Relaxed surfaces of Sr2Ca3V3O13 (P-3)

Miller indices refer to the conventional cell with roughly a = 9.7 Å, c = 7.2 Å. A slab's termination, or an adsorbate's site, needn't be the most stable one. Unless it was free, the lattice is the bulk crystal's, which may come from another functional.

A (0001) slab with H added as an adsorbate (Ca12HO52Sr8V12, net moment 1 μB), relaxed in r2SCAN+U with the first 25 atoms held:
85
Lattice="9.7595 0 0 -4.8798 8.452 0 0 0 29.8753" pbc="T T F"
Sr -0.042 5.649 6.595
O -0.583 2.743 7.004
O 2.825 6.605 7.01
O -2.188 7.548 6.995
O 1.457 4.417 8.085
O -1.82 4.976 8.113
O 0.343 7.526 8.111
V -1.648 3.236 8.224
V 2.893 5.419 8.215
V -1.249 8.249 8.22
O 3.511 1.477 8.252
O 6.709 2.304 8.269
O 4.395 4.657 8.268
Ca 1.166 2.074 8.531
Ca -3.685 6.414 8.534
Ca 2.525 8.434 8.538
O 0.004 0.004 9.347
O -0.747 2.991 9.67
O 2.663 6.31 9.67
O -1.916 7.603 9.67
Sr 0 5.635 10.025
Sr 4.88 2.817 10.183
O 6.796 0.849 10.538
O 2.217 2.142 10.538
O 5.627 5.461 10.538
O 9.754 0.003 10.872
Ca -1.166 2.062 11.785
O -1.709 5.945 11.849
Ca 3.684 6.401 11.757
Ca -2.529 8.413 11.772
V 6.058 0.208 11.927
O 0.58 3.969 11.902
V 6.539 5.171 11.948
O 1.125 6.963 11.854
O 4.51 0.959 12.025
V 2.024 3.061 11.963
O 6.659 3.451 12.093
O 3.458 4.019 12.099
O 7.031 0.721 13.22
O 1.929 1.913 13.209
O 5.622 5.877 13.186
Sr -0.004 5.677 13.642
Sr 4.912 2.741 13.775
O 2.891 6.462 14.075
O -2.064 7.702 14.118
O -0.725 2.557 14.224
O -1.808 4.961 15.235
O 1.449 4.351 15.275
V 2.854 5.338 15.339
O 4.32 4.466 15.447
O 0.392 7.474 15.418
Ca 7.416 0.015 15.535
V -1.635 3.274 15.457
V -1.165 8.207 15.456
O 3.738 1.465 15.551
Ca 1.233 2.015 15.619
O 6.624 2.463 15.583
Ca 6.073 6.345 15.585
O -0.009 0.032 16.378
O 2.66 6.295 16.731
O -1.989 7.543 16.786
O -0.696 3.08 16.881
Sr 4.892 2.899 17.362
Sr 0.142 5.546 17.472
O 6.937 0.768 17.741
O 5.651 5.414 17.713
O 2.288 2.202 17.793
O 0.051 0.057 17.893
Ca 3.819 6.472 18.638
Ca 8.551 2.076 18.845
Ca -2.567 8.378 18.798
V 6.189 0.1 19.125
O 4.563 0.713 19.124
O -1.631 6.051 19.116
V 6.666 5.223 19.181
O 1.515 6.876 19.155
V 2.105 3.002 19.297
O 0.551 3.672 19.337
O 6.607 3.469 19.437
O 3.507 4.044 19.443
O 5.625 6.618 20.123
O 6.96 0.869 20.432
O 2.332 1.77 20.459
Sr 4.876 2.391 20.802
H 5.735 6.676 21.074
